Relaxed structures: amorphous SiO2/HfO2 with an oxide layer of 50% Nd and 50% Rb

Each slab has the added oxide between SiO2 below and HfO2 above. Learned potentials melted, quenched and relaxed it. DFT then relaxed only its middle, for up to 12 steps.

A slab (Hf24Nd4O104Rb4Si24), relaxed in r2SCAN:
160
Lattice="10.5 0 0 0 10.5 0 0 0 29" pbc="T T F"
O 0.8 4.905 5.035
O 2.121 7.28 5.019
O 3.674 9.359 5.324
O 4.831 1.484 5.429
O 0.813 2.128 5.38
O 10.127 7.461 5.39
O 3.021 3.514 5.496
Si 0.868 6.426 5.603
O 6.137 9.443 5.66
Si 1.425 3.586 5.784
O 0.05 10.174 5.793
Si 4.831 10.38 5.903
Si 3.241 7.932 5.991
Si 4.372 2.923 6.184
O 5.405 4.219 6.169
O 4.287 6.705 6.175
Si 9.913 8.779 6.344
O 6.742 6.724 6.412
Si 0.687 0.964 6.53
O 8.355 8.876 6.574
Si 6.857 8.357 6.655
Si 5.452 5.758 6.782
O 1.055 6.288 7.221
O 2.126 0.716 7.273
O 1.073 3.748 7.359
O 2.691 8.242 7.508
O 4.603 10.493 7.495
O 4.023 2.496 7.727
O 10.264 1.556 7.754
O 0.096 8.623 7.806
Si 3.498 0.993 8.125
Si 1.317 7.613 8.111
O 6.269 8.581 8.141
O 5.309 5.519 8.389
Si 0.381 2.865 8.513
O 9.492 3.368 9.255
Si 6.665 8.999 9.599
O 3.436 0.616 9.69
O 1.512 7.43 9.688
O 1.411 2.857 9.778
O 7.692 10.238 9.763
Si 4.932 5.438 9.965
O 7.607 7.727 10.008
O 3.349 5.596 10.153
O 5.304 9.279 10.386
O 9.66 1.062 10.656
Si 9.196 2.628 10.675
O 5.494 4.055 10.663
Si 2.067 6.376 10.769
Si 4.198 10.336 10.944
O 0.939 5.254 10.955
O 5.572 6.568 10.952
Si 8.763 10.285 10.967
O 7.668 2.71 11.139
Si 1.143 3.666 11.218
O 7.803 5.306 11.22
Si 7.164 6.784 11.209
O 9.664 8.947 11.358
Si 6.881 4.033 11.635
O 10.197 3.199 11.795
O 3.072 9.472 11.761
O 4.864 0.881 11.916
O 2.307 7.035 12.242
O 2.26 3.331 12.266
O 7.606 7.579 12.541
O 8.052 10.234 12.481
Si 8.752 8.735 12.746
Nd 4.343 2.818 12.755
Si 3.089 8.369 12.979
O 6.354 3.989 13.136
Rb 0.82 0.871 13.364
O 4.457 7.984 13.671
O 9.771 5.062 13.989
O 9.477 8.492 14.116
O 2.061 8.742 14.19
Nd 0.569 6.745 14.299
O 4.147 2.832 14.929
Rb 6.638 6.901 14.899
Rb 7.443 0.027 15.39
O 8.394 2.598 15.413
O 1.023 2.876 15.478
Hf 9.759 3.974 15.608
Nd 6.32 3.608 15.854
Nd 3.8 8.425 16.024
Hf 2.767 3.611 16.148
O 1.127 5.482 16.097
O 4.829 10.347 16.11
O 4.289 5.167 16.195
O 8.093 5.201 16.262
Rb 0.821 0.49 16.921
O 3.104 2.077 17.477
O 5.505 7.514 17.518
O 5.935 2.214 17.6
O 2.683 7.048 17.809
O 2.95 9.676 17.839
Hf 4.532 0.566 17.945
O 9.881 4.197 17.873
O 9.806 6.898 17.901
O 9.18 9.786 17.922
O 2.654 4.455 18.086
O 6.257 4.785 18.082
Hf 8.205 5.574 18.219
Hf 1.018 5.773 18.224
Hf 4.401 5.798 18.177
O 6.517 10.16 18.233
Si 8.017 0.08 18.724
O 8.265 1.649 19.067
O 0.98 1.907 19.305
Hf 2.724 2.91 19.449
Hf 6.092 3.152 19.389
O 7.768 7.198 19.368
Hf 6.033 8.32 19.389
Hf 2.675 8.445 19.445
Hf 9.802 8.354 19.434
Hf 9.873 2.972 19.529
O 4.472 1.869 19.694
O 1.007 7.142 19.706
O 4.476 4.394 19.849
O 4.421 7.132 19.776
O 8.039 4.246 19.852
O 0.911 4.426 19.934
O 0.909 9.588 19.895
O 4.478 9.693 19.861
O 8.048 9.645 20.058
O 2.717 3.22 21.568
O 6.215 3.222 21.57
O 9.716 3.216 21.572
O 2.717 8.468 21.584
O 6.215 8.469 21.584
O 9.716 8.465 21.583
O 2.717 0.494 21.771
O 6.22 0.494 21.774
O 9.717 0.489 21.776
O 2.716 5.746 21.769
O 6.222 5.746 21.774
O 9.719 5.744 21.77
Hf 0.967 4.631 22.054
Hf 4.468 4.634 22.054
Hf 7.97 4.632 22.057
Hf 0.969 9.88 22.067
Hf 4.467 9.881 22.067
Hf 7.966 9.879 22.069
Hf 2.719 1.97 23.153
Hf 6.218 1.97 23.155
Hf 9.718 1.965 23.156
Hf 2.718 7.213 23.163
Hf 6.219 7.215 23.165
Hf 9.719 7.212 23.163
O 0.97 3.26 23.525
O 4.464 3.262 23.525
O 7.964 3.259 23.527
O 0.968 8.507 23.539
O 4.466 8.507 23.539
O 7.963 8.506 23.541
O 0.968 0.822 23.586
O 4.468 0.823 23.584
O 7.968 0.821 23.589
O 0.967 6.066 23.585
O 4.468 6.067 23.583
O 7.973 6.066 23.588

A slab (Hf24Nd4O104Rb4Si24), relaxed in r2SCAN:
160
Lattice="10.5 0 0 0 10.5 0 0 0 29" pbc="T T F"
O 8.537 1.519 5.018
O 7.318 6.586 5.12
O 7.627 9.33 5.055
O 8.149 4.062 5.293
O 9.685 7.836 5.25
O 0.241 3.421 5.361
O 1.026 5.926 5.525
Si 7.677 0.293 5.749
Si 9.214 2.897 5.678
O 5.529 4.662 5.665
Si 8.112 7.9 5.685
O 2.837 4.144 5.912
Si 7.079 5.138 5.855
Si 0.442 7.311 6.103
O 6.146 0.677 6.183
Si 1.261 4.443 6.162
O 1.574 8.473 6.369
Si 4.309 4.074 6.591
O 4.557 2.524 6.903
O 8.451 0.153 7.167
O 9.367 2.627 7.275
O 7.882 7.853 7.306
O 7.405 5.312 7.447
Si 5.653 1.527 7.502
O 10.353 6.924 7.554
O 3.285 7.091 7.667
O 0.984 4.418 7.782
Si 2.449 8.462 7.753
Si 8.473 1.536 8.035
O 4.376 4.827 8.025
O 7.002 2.208 8.105
O 3.362 9.729 8.101
Si 7.291 6.694 8.295
O 5.745 7.101 8.443
Si 4.351 6.326 8.601
O 5.204 0.752 8.802
O 1.484 8.316 9.05
Si 0.241 7.277 9.111
Si 0.738 4.335 9.375
Si 3.972 10.464 9.41
O 8.984 1.232 9.519
O 7.956 6.532 9.727
O 2.809 0.941 9.886
O 9.914 3.59 9.93
O 0.632 5.896 9.855
O 1.987 3.502 9.996
O 3.876 6.35 10.146
O 9.77 8.174 10.081
O 7.184 9.039 10.404
Si 8.276 7.873 10.63
O 4.579 9.574 10.626
Si 9.646 2.141 10.715
Si 2.072 2.072 10.768
Rb 6.79 3.829 10.782
O 0.6 1.459 11.008
Si 6.064 9.784 11.403
Si 4.19 6.005 11.742
O 6.399 0.749 11.801
O 4.209 4.373 11.796
O 5.798 6.396 11.891
Rb 1.866 8.921 11.861
O 8.813 2.299 12.023
O 2.824 2.172 12.158
O 8.203 7.454 12.177
O 3.269 6.742 12.804
Si 6.694 7.352 12.842
O 6.013 8.841 12.778
Si 3.737 3.289 12.946
O 4.952 2.487 13.604
Nd 7.243 1.886 13.758
O 7.226 4.174 13.818
O 2.882 3.999 14.078
O 6.886 6.851 14.331
Si 6.845 5.284 14.9
Nd 2.545 6.126 15.21
O 0.182 6.144 15.311
Rb 0.293 3.128 15.521
O 8.64 1.289 15.596
O 5.395 5.168 15.55
O 6.044 1.192 15.826
Rb 0.166 9.804 15.778
Nd 4.497 3.079 15.903
O 8.13 5.241 15.988
Nd 4.679 9.806 15.968
O 3.149 1.012 16.262
Si 9.418 6.306 16.267
O 2.923 8.22 16.259
O 8.854 7.805 16.44
O 2.603 4.371 16.578
Hf 7.591 1.217 17.248
O 6.513 9.678 17.498
O 6.501 3.115 17.625
O 9.603 5.768 17.824
O 8.973 2.808 18.06
O 1.554 6.425 18.05
O 6.929 6.446 18.132
O 4.017 9.818 18.132
O 8.995 10.08 18.095
Hf 2.783 1.099 18.213
O 3.928 2.889 18.216
O 4.032 6.373 18.194
Hf 7.84 8.322 18.165
Hf 7.837 4.571 18.261
O 1.432 10.048 18.329
O 1.306 2.396 18.421
Hf 2.689 8.105 18.396
Hf 2.717 4.715 18.504
O 6.497 1.122 19.366
Hf 5.404 2.856 19.565
Hf 10.304 2.93 19.577
Hf 0.137 6.333 19.566
Hf 5.444 6.42 19.604
Hf 10.364 9.772 19.568
Hf 5.391 9.936 19.606
O 1.165 4.595 19.81
O 6.501 4.566 19.787
O 9.17 8.031 19.822
O 1.176 8.091 19.838
O 6.497 8.274 19.782
O 3.93 1.08 20.043
O 9.124 4.66 20.021
O 4.034 4.626 20.102
O 3.972 8.13 20.059
O 9.659 1.1 20.153
O 5.157 2.862 21.703
O 10.409 2.857 21.724
O 5.155 6.366 21.706
O 10.408 6.362 21.727
O 5.154 9.873 21.702
O 10.409 9.864 21.725
O 2.627 2.864 21.907
O 7.882 2.859 21.911
O 2.625 6.365 21.903
O 7.882 6.362 21.914
O 2.625 9.865 21.905
O 7.881 9.861 21.909
Hf 3.744 1.115 22.186
Hf 8.999 1.11 22.206
Hf 3.743 4.615 22.187
Hf 8.996 4.61 22.209
Hf 3.742 8.117 22.184
Hf 8.998 8.113 22.208
Hf 1.164 2.861 23.306
Hf 6.404 2.86 23.292
Hf 1.164 6.363 23.306
Hf 6.405 6.363 23.293
Hf 1.164 9.863 23.307
Hf 6.405 9.864 23.291
O 2.313 1.112 23.723
O 5.112 1.119 23.663
O 7.554 1.109 23.725
O 10.368 1.114 23.683
O 2.311 4.614 23.721
O 5.111 4.617 23.66
O 7.551 4.61 23.724
O 10.367 4.612 23.683
O 2.312 8.113 23.722
O 5.112 8.122 23.656
O 7.552 8.113 23.726
O 10.368 8.114 23.683

A slab (Hf24Nd4O104Rb4Si24), relaxed in r2SCAN:
160
Lattice="10.5 0 0 0 10.5 0 0 0 29" pbc="T T F"
O 0.289 7.352 5.065
O 8.168 8.371 5.064
O 7.539 0.433 5.224
O 5.524 9.154 5.195
O 8.546 5.795 5.273
O 2.95 8.216 5.27
O 7.878 3.098 5.599
Si 9.219 7.242 5.598
Si 7.068 9.426 5.665
O 3.415 0.221 5.926
Si 4.06 9.236 5.925
O 9.895 1.526 5.992
O 10.325 4.081 5.97
Si 1.636 7.568 5.992
Si 8.265 1.59 6.101
O 1.94 2.366 6.119
Si 8.732 4.411 6.092
Si 0.412 2.685 6.535
O 2.099 6.208 6.765
Si 2.875 1.327 6.97
O 9.375 7.399 7.216
O 1.203 8.597 7.182
O 7.112 9.356 7.298
O 4.313 8.902 7.476
O 4.19 2.051 7.616
O 8.316 4.594 7.636
O 7.849 1.303 7.68
O 9.588 9.929 7.929
Si 10.303 8.498 7.979
O 1.874 0.763 8.16
O 0.317 2.795 8.164
O 5.764 4.244 8.165
O 3.12 4.274 8.19
Si 2.657 5.803 8.239
Si 8.041 10.284 8.265
Si 4.426 3.384 8.518
O 3.954 6.67 8.695
Si 7.247 4.376 8.816
Si 4.379 8.166 8.909
Si 0.992 1.71 9.139
O 1.465 5.849 9.296
O 5.868 8.18 9.499
O 0.224 8.322 9.522
O 7.162 5.779 9.577
O 7.637 3.102 9.732
O 7.703 0.312 9.829
O 8.305 8.118 9.961
O 4.363 3.069 10.086
O 3.37 8.621 10.086
Si 6.988 7.238 10.183
O 1.038 1.508 10.645
Si 7.556 1.76 10.677
Si 9.733 7.861 10.741
Si 1.013 5.749 10.864
O 9.939 6.239 10.889
Rb 3.62 0.511 11.046
O 6.092 1.829 11.415
Si 3.175 7.776 11.532
Si 5.036 3.096 11.593
O 1.271 4.391 11.592
O 4.229 6.548 11.556
O 1.713 7.077 11.584
O 5.822 4.492 11.839
O 6.743 7.017 11.776
O 8.597 1.882 11.876
O 9.765 8.611 12.121
Si 5.546 6.021 12.331
O 3.95 2.741 12.682
O 3.24 8.881 12.654
O 10.346 0.782 13.389
Si 9.141 1.832 13.447
Nd 1.681 2.979 13.388
Nd 1.08 9.386 13.414
Rb 7.478 9.229 13.75
Rb 9.79 5.933 13.77
O 5.504 6.184 13.896
O 9.84 3.213 13.999
O 7.974 1.535 14.547
O 1.935 5.051 14.48
O 2.179 0.573 14.56
Rb 5.127 1.702 15.103
O 0.46 8.102 15.153
O 7.758 5.063 15.448
O 2.47 2.805 15.804
Hf 6.108 5.981 15.778
O 5.772 7.965 16.113
Nd 8.69 3.147 16.203
Hf 2.392 4.703 16.264
Hf 1.796 1.049 16.412
O 4.631 4.754 16.396
Hf 1.146 7.919 16.906
O 0.421 4.522 17.028
O 2.134 9.642 17.104
O 10.494 1.226 17.282
O 2.521 6.56 17.253
O 6.581 2.822 17.44
O 4.966 10.275 17.382
Si 5.465 8.75 17.485
O 6.658 5.856 17.878
O 10.171 7.127 17.983
O 3.034 1.425 18.082
Hf 5.412 4.257 18.268
O 6.762 8.717 18.444
O 4.271 8.103 18.487
O 3.27 4.423 18.62
O 9.12 3.104 18.712
Hf 10.352 4.657 18.896
Hf 3.175 9.935 18.897
Nd 6.538 1.061 19.027
Hf 10.252 1.515 19.309
Hf 3.164 6.494 19.274
O 1.843 8.306 19.351
Hf 7.14 7.036 19.51
O 1.074 3.155 19.624
Hf 3.056 2.578 19.68
O 5.052 2.866 19.677
Hf 10.373 7.746 19.835
O 1.551 0.435 19.928
O 8.647 0.522 19.889
O 8.74 5.702 19.874
O 1.286 5.832 19.94
O 5.072 5.825 19.897
O 4.698 0.138 20.016
O 8.573 8.31 20.075
O 3.248 1.595 21.59
O 6.744 1.592 21.589
O 10.248 1.59 21.589
O 3.24 6.844 21.585
O 6.747 6.841 21.587
O 10.25 6.841 21.587
O 3.246 4.317 21.78
O 6.748 4.316 21.78
O 10.247 4.312 21.776
O 3.248 9.569 21.781
O 6.747 9.565 21.779
O 10.247 9.565 21.778
Hf 1.498 0.185 22.072
Hf 4.998 0.186 22.073
Hf 8.498 0.183 22.071
Hf 1.496 5.435 22.069
Hf 4.997 5.433 22.068
Hf 8.499 5.432 22.069
Hf 3.246 2.85 23.173
Hf 6.747 2.848 23.172
Hf 10.247 2.848 23.171
Hf 3.245 8.098 23.169
Hf 6.746 8.098 23.169
Hf 10.247 8.097 23.17
O 1.497 1.558 23.544
O 4.998 1.558 23.545
O 8.496 1.556 23.541
O 1.496 6.806 23.543
O 4.993 6.808 23.536
O 8.499 6.806 23.539
O 1.495 3.999 23.598
O 4.996 4 23.598
O 8.498 3.999 23.599
O 1.496 9.249 23.599
O 4.997 9.248 23.598
O 8.496 9.247 23.598

A slab (Hf24Nd4O104Rb4Si24), relaxed in r2SCAN:
160
Lattice="10.5 0 0 0 10.5 0 0 0 29" pbc="T T F"
O 8.62 4.161 5.074
O 0.747 5.16 5.231
O 5.714 4.137 5.266
O 2.702 7.331 5.359
O 5.277 7.773 5.545
O 3.892 2.138 5.694
Si 7.195 4.681 5.744
O 7.341 6.293 5.683
Si 10.064 4.243 5.893
Si 2.022 5.938 5.948
O 3.81 9.864 5.871
O 3.202 4.806 5.982
Si 4.367 3.67 6.116
Si 3.845 8.242 6.113
O 0.061 2.708 6.242
O 7.486 8.92 6.331
Si 6.628 7.547 6.399
O 9.301 0.423 6.512
Si 3.911 0.792 6.652
O 9.757 8.275 7.245
Si 8.727 9.537 7.163
O 7.202 4.192 7.282
O 9.688 4.899 7.344
O 1.394 6.51 7.331
Si 9.943 1.676 7.367
O 5.21 1.019 7.647
O 2.667 0.768 7.662
O 4.679 3.568 7.706
O 3.847 7.892 7.717
O 6.277 7.185 7.966
Si 0.535 7.675 8.051
Si 8.517 4.153 8.202
O 8.979 2.593 8.318
O 1.433 8.998 8.295
O 0.371 0.977 8.498
Si 5.148 2.332 8.634
O 8.257 10.079 8.613
Si 1.675 0.043 8.699
Si 4.896 7.31 8.824
O 4.5 5.864 9.382
O 8.034 4.891 9.52
O 0.183 6.978 9.537
O 3.787 2.286 9.609
O 6.338 2.526 9.71
O 2.093 5.239 10.088
O 4.955 8.354 10.054
O 1.9 0.226 10.25
Si 8.221 10.016 10.252
O 6.896 0.329 10.646
O 10.168 4.446 10.625
Si 0.652 5.785 10.553
O 8.043 8.432 10.645
Si 3.58 5.551 10.661
Nd 0.434 1.891 10.799
O 9.522 0.176 10.941
Si 8.529 4.633 11.036
Si 3.739 2.647 11.178
Si 6.677 1.822 11.317
O 4.109 4.248 11.422
O 7.886 3.24 11.583
O 3.637 6.824 11.685
Si 4.729 8.101 11.657
O 8.216 6.023 11.784
O 5.042 1.936 11.852
O 2.357 2.36 11.924
Si 7.705 7.562 11.959
O 0.787 6.224 12.105
O 6.112 7.443 12.245
Rb 1.243 9.104 12.408
O 4.242 9.305 12.54
O 7.13 1.33 12.878
O 8.419 8.289 13.2
O 9.698 4.427 13.314
Si 0.29 5.568 13.569
Nd 4.99 0.645 13.909
Rb 4.332 4.955 14.106
Nd 8.061 2.974 14.162
O 10.351 6.956 14.301
O 1.478 4.936 14.505
Si 9.146 8.037 14.653
O 5.589 2.689 14.796
O 9.827 9.373 15.2
O 7.16 4.663 15.508
O 3.667 10.219 15.467
O 9.833 2.513 15.636
O 8.115 7.3 15.627
Rb 1.906 7.936 15.866
Hf 0.908 3.588 15.998
O 2.099 2.054 16.076
Rb 5.465 7.534 16.272
O 7.327 1.311 16.557
Hf 6.104 3.097 16.662
Nd 9.659 0.482 16.938
Hf 8.262 5.703 16.906
O 10.255 5.507 16.966
Hf 3.083 0.653 17.167
O 4.875 1.627 17.436
O 4.781 4.404 17.435
O 1.273 9.906 17.664
O 7.777 3.883 17.789
O 1.333 3.886 17.925
O 4.634 9.608 17.936
O 8.028 9.591 17.895
Hf 6.375 0.312 18.12
O 7.526 6.829 18.338
O 2.014 7.17 18.608
Hf 0.711 5.682 18.817
O 2.481 1.482 18.992
O 9.892 1.983 18.952
O 4.729 6.681 19.04
O 10.031 7.283 19.228
Hf 4.6 4.778 19.326
O 6.968 1.597 19.42
Hf 1.055 8.818 19.357
Hf 8.254 8.336 19.456
Hf 1.187 2.709 19.576
Hf 8.209 3.091 19.551
Hf 4.51 8.504 19.586
O 6.354 9.345 19.938
O 9.981 4.439 19.989
O 2.637 4.501 19.988
O 9.814 9.663 20.014
O 6.405 4.355 20.053
O 2.83 9.454 20.084
O 1.099 3.127 21.661
O 4.598 3.132 21.659
O 8.106 3.127 21.661
O 1.103 8.376 21.669
O 4.602 8.381 21.666
O 8.111 8.376 21.67
O 1.098 0.404 21.864
O 4.6 0.406 21.858
O 8.103 0.403 21.863
O 1.101 5.655 21.862
O 4.603 5.659 21.854
O 8.103 5.655 21.858
Hf 2.852 4.544 22.142
Hf 6.351 4.545 22.142
Hf 9.852 4.542 22.147
Hf 2.849 9.793 22.151
Hf 6.35 9.793 22.151
Hf 9.852 9.79 22.155
Hf 1.099 1.882 23.249
Hf 4.599 1.882 23.243
Hf 8.101 1.879 23.247
Hf 4.604 7.129 23.249
Hf 1.102 7.127 23.253
Hf 8.105 7.126 23.252
O 2.849 3.177 23.617
O 6.348 3.176 23.613
O 9.85 3.175 23.622
O 2.851 8.425 23.625
O 6.353 8.424 23.622
O 9.855 8.423 23.632
O 2.85 0.736 23.673
O 6.348 0.736 23.671
O 9.849 0.734 23.677
O 2.856 5.982 23.671
O 6.352 5.982 23.67
O 9.851 5.98 23.675

A slab (Hf24Nd4O104Rb4Si24), relaxed in r2SCAN:
160
Lattice="10.5 0 0 0 10.5 0 0 0 29" pbc="T T F"
O 6.755 5.609 5.046
O 3.919 6.022 5.037
O 9.316 6.219 5.054
O 10.026 8.776 5.053
O 8.464 3.611 5.221
O 1.366 6.71 5.219
O 8.96 0.891 5.436
Si 8.218 5.173 5.62
Si 10.4 7.28 5.621
O 2.693 2.35 5.733
Si 5.292 5.45 5.72
O 5.055 3.831 5.788
O 0.951 0.298 5.901
Si 9.948 10.167 5.903
Si 8.991 2.382 6.14
Si 2.692 6.386 6.071
O 4.995 1.237 6.428
Si 4.161 2.634 6.405
O 0.071 2.704 6.412
Si 1.38 1.749 6.499
O 3.12 7.67 6.965
O 5.299 9.043 7.039
O 5.401 6.365 7.087
O 2.547 5.173 7.164
O 8.339 5.241 7.239
O 10.437 7.407 7.252
O 9.418 9.768 7.402
O 8.08 2.36 7.494
Si 5.199 0.071 7.554
Si 4.609 7.704 7.622
O 3.86 3.095 7.927
O 1.715 1.569 8.062
O 6.625 0.3 8.262
Si 9.597 8.398 8.251
O 3.906 0.121 8.532
Si 3.162 4.442 8.492
O 8.208 7.57 8.521
Si 8.342 5.941 8.68
Si 7.553 1.533 8.752
Si 2.549 0.722 9.183
O 4.703 7.715 9.228
O 4.225 5.193 9.437
O 1.862 4.09 9.48
O 9.746 5.82 9.53
O 8.88 1.113 9.554
O 7.209 5.268 9.58
O 10.308 8.769 9.594
O 6.636 2.417 9.784
O 1.753 10.092 9.984
O 3.197 1.694 10.31
Si 4.361 6.543 10.356
Si 9.446 1.372 11.047
O 0.14 2.516 10.999
Si 1.248 3.766 10.957
Si 0.611 9.279 10.985
Si 10 6.247 11.088
Si 7.064 5.55 11.166
O 3.172 6.961 11.25
O 5.753 6.474 11.311
Si 6.669 2.608 11.391
Rb 4.421 9.431 11.507
O 9.972 10.427 11.54
O 0.462 5.038 11.629
O 0.119 7.651 11.612
O 8.45 6.219 11.746
Si 3.501 2.154 11.808
O 8.038 1.795 11.895
O 6.861 4.129 11.902
O 5.169 2.215 11.985
O 2.549 3.48 11.958
O 1.631 9.406 12.352
O 3.059 1.088 12.918
Rb 8.825 8.606 13.529
Rb 2.115 6.72 13.607
Si 1.974 10.458 13.567
O 0.679 0.679 14.143
O 2.966 9.715 14.616
Rb 4.367 2.075 15.517
O 0.315 8.915 15.806
Nd 9.858 0.667 15.988
O 0.558 5.74 16.129
O 8.469 6.147 16.143
O 3.938 6.376 16.151
O 0.394 2.683 16.312
O 8.183 2.563 16.564
Hf 9.669 4.21 16.69
O 8.205 9.152 16.696
Hf 10.004 7.471 16.777
Nd 2.915 9.128 16.792
O 2.801 3.668 17.007
Nd 6.333 6.145 17.095
Hf 2.495 5.582 17.155
O 2.891 0.768 17.693
O 1.549 7.468 17.708
O 5.09 8.571 17.718
O 6.19 0.896 18.022
O 5.664 4.144 18.041
O 0.184 0.777 18.125
Hf 1.644 2.408 18.113
Hf 6.942 9.517 18.152
Hf 7.14 2.733 18.332
O 0.45 4.243 18.319
O 8.379 4.481 18.271
O 9.837 7.592 18.799
O 6.961 7.488 18.872
O 3.477 5.938 18.973
Nd 4.299 0.743 19.611
O 3.122 2.813 19.552
O 3.075 8.717 19.595
O 8.333 9.781 19.612
O 8.558 2.336 19.701
Hf 1.301 7.702 19.695
Hf 4.79 7.689 19.735
Hf 4.524 4.225 19.808
Hf 9.816 0.671 19.891
Hf 9.687 4.225 19.91
O 5.782 2.605 20.213
Hf 8.467 7.586 20.238
O 0.521 2.404 20.299
O 5.75 9.385 20.311
O 0.728 5.918 20.418
O 5.587 5.925 20.429
O 0.52 9.448 20.395
O 8.469 5.735 20.511
O 4.548 0.683 21.996
O 9.799 0.688 21.994
O 4.552 4.184 21.996
O 9.802 4.189 21.995
O 4.554 7.689 21.999
O 9.806 7.682 21.997
O 1.823 0.683 22.189
O 7.073 0.684 22.193
O 1.827 4.184 22.192
O 7.077 4.185 22.19
O 1.832 7.683 22.19
O 7.079 7.682 22.192
Hf 0.709 2.434 22.477
Hf 5.959 2.435 22.48
Hf 0.711 5.935 22.48
Hf 5.963 5.934 22.481
Hf 0.712 9.432 22.477
Hf 5.96 9.432 22.481
Hf 3.294 0.682 23.579
Hf 8.544 0.684 23.578
Hf 3.295 4.181 23.58
Hf 8.546 4.184 23.58
Hf 3.298 7.683 23.581
Hf 8.548 7.683 23.58
O 4.586 2.433 23.948
O 9.836 2.436 23.946
O 4.589 5.931 23.95
O 9.838 9.436 23.945
O 2.146 2.431 24.006
O 7.396 2.436 24.007
O 2.148 5.934 24.01
O 7.399 5.933 24.009
O 9.84 5.934 23.952
O 2.147 9.432 24.006
O 4.589 9.435 23.954
O 7.398 9.432 24.007

A slab (Hf24Nd4O104Rb4Si24), relaxed in r2SCAN:
160
Lattice="10.5 0 0 0 10.5 0 0 0 29" pbc="T T F"
O 10.09 9.16 5.048
O 9.346 1.275 5.133
O 10.116 6.56 5.118
O 9.196 4.045 5.264
O 2.081 8.043 5.358
Si 0.441 7.893 5.63
O 7.469 5.895 5.798
Si 9.2 10.285 5.824
Si 9.087 5.543 5.909
O 4.703 9.292 5.948
O 7.614 9.796 5.921
O 5.853 1.203 6.114
Si 9.341 2.633 6.053
O 4.55 5.86 6.105
Si 3.198 8.731 6.43
Si 6.062 10.117 6.46
O 5.995 3.833 6.575
Si 6.083 5.442 6.572
O 8.076 2.392 7.033
O 0.166 2.857 6.955
O 2.293 9.936 7.024
Si 6.465 2.39 7.058
O 10.027 10.475 7.229
Si 3.392 6.002 7.306
O 0.282 7.858 7.271
O 1.754 5.787 7.373
O 9.614 5.577 7.486
O 3.493 7.612 7.583
Si 1.002 10.329 7.924
O 6.267 6.156 8.015
Si 0.398 6.431 8.082
O 6.15 9.936 8.076
O 3.85 4.76 8.276
O 1.461 1.271 8.505
Si 0.568 2.601 8.497
O 6.029 2.026 8.575
O 1.457 3.814 9.077
Si 6.5 0.563 9.161
O 0.982 9.429 9.296
O 8.096 0.526 9.374
O 9.758 2.538 9.462
Si 2.95 4.229 9.526
Si 6.655 6.464 9.563
O 0.267 6.499 9.674
O 8.207 6.898 9.783
O 5.782 7.737 10.047
O 3.642 2.886 10.107
Si 8.978 1.445 10.373
O 5.779 0.031 10.498
O 6.353 5.133 10.466
O 2.95 5.378 10.664
Si 9.55 6.937 10.691
Si 0.493 9.621 10.813
O 10.213 0.531 10.993
Si 5.513 8.95 11.07
O 9.971 8.432 11.2
O 3.907 9.017 11.293
O 8.149 1.84 11.661
Si 3.861 2.632 11.677
O 3.606 1.093 12.012
O 5.46 3.01 11.988
Si 6.044 4.591 11.967
O 9.351 6.116 12.044
O 1.6 9.78 12.002
Si 3.148 5.299 12.306
Si 3.187 10.017 12.344
O 6.38 8.996 12.401
O 2.965 3.636 12.572
O 4.811 5.463 12.584
O 9.902 3.705 12.889
O 7.332 4.666 12.921
Nd 6.37 0.769 12.955
Si 8.984 4.961 13.171
O 2.292 6.232 13.19
Nd 10.166 1.592 13.374
O 3.781 9.835 13.795
O 8.229 0.55 14.189
Rb 0.571 8.104 14.28
Rb 6.682 7.397 14.648
O 9.063 5.517 14.683
O 1.448 0.467 14.773
O 5.549 1.001 15.149
O 10.081 2.353 15.481
Hf 3.554 0.131 15.714
Rb 2.796 6.084 15.803
Hf 7.561 0.556 16.081
Rb 5.639 3.63 16.139
O 2.756 8.88 16.136
Hf 0.584 0.983 16.49
Nd 9.466 4.198 16.64
O 6.565 9.456 16.592
O 2.643 1.79 16.711
O 9.355 10.174 16.708
O 7.866 2.24 17.081
O 0.953 4.763 17.735
O 0.777 7.514 17.82
O 4.186 10.1 17.812
O 3.911 4.582 17.861
O 7.761 4.938 17.918
O 4.376 7.397 17.852
O 1.076 10.046 17.942
O 7.89 7.879 18.146
Hf 2.615 8.569 18.168
O 0.4 2.138 18.265
Hf 2.376 3.362 18.258
Hf 5.947 8.627 18.318
Hf 9.72 8.75 18.322
O 5.504 2.07 18.797
Nd 7.51 2.868 19.307
Hf 4.341 5.857 19.41
Hf 4.383 0.728 19.512
Hf 0.788 5.975 19.453
Hf 7.864 6.17 19.506
Hf 0.987 0.705 19.601
O 2.673 1.894 19.611
O 2.58 7.021 19.561
O 6.024 7.059 19.676
O 9.669 7.196 19.742
O 2.568 9.822 19.947
O 5.902 9.857 19.893
O 9.756 10.024 19.86
O 2.429 4.548 19.972
O 6.11 4.576 20.009
O 9.475 4.613 19.961
O 0.8 0.605 21.62
O 4.311 0.6 21.624
O 7.811 0.604 21.622
O 4.311 5.849 21.619
O 0.795 5.853 21.617
O 7.799 5.855 21.62
O 0.8 3.329 21.811
O 4.303 3.324 21.808
O 7.801 3.328 21.813
O 0.805 8.579 21.806
O 4.308 8.576 21.812
O 7.806 8.578 21.817
Hf 2.552 4.443 22.098
Hf 6.052 4.447 22.103
Hf 9.549 4.447 22.101
Hf 2.556 9.695 22.104
Hf 6.059 9.695 22.106
Hf 9.556 9.699 22.104
Hf 0.801 1.862 23.202
Hf 4.304 1.862 23.203
Hf 7.803 1.862 23.203
Hf 0.802 7.113 23.197
Hf 4.305 7.109 23.201
Hf 7.805 7.109 23.204
O 2.553 0.57 23.571
O 6.06 0.571 23.575
O 9.556 0.571 23.578
O 2.552 3.011 23.628
O 6.049 3.013 23.632
O 9.551 3.013 23.63
O 2.553 5.82 23.563
O 6.054 5.82 23.576
O 9.55 5.821 23.573
O 2.553 8.26 23.629
O 6.053 8.261 23.634
O 9.559 8.262 23.63
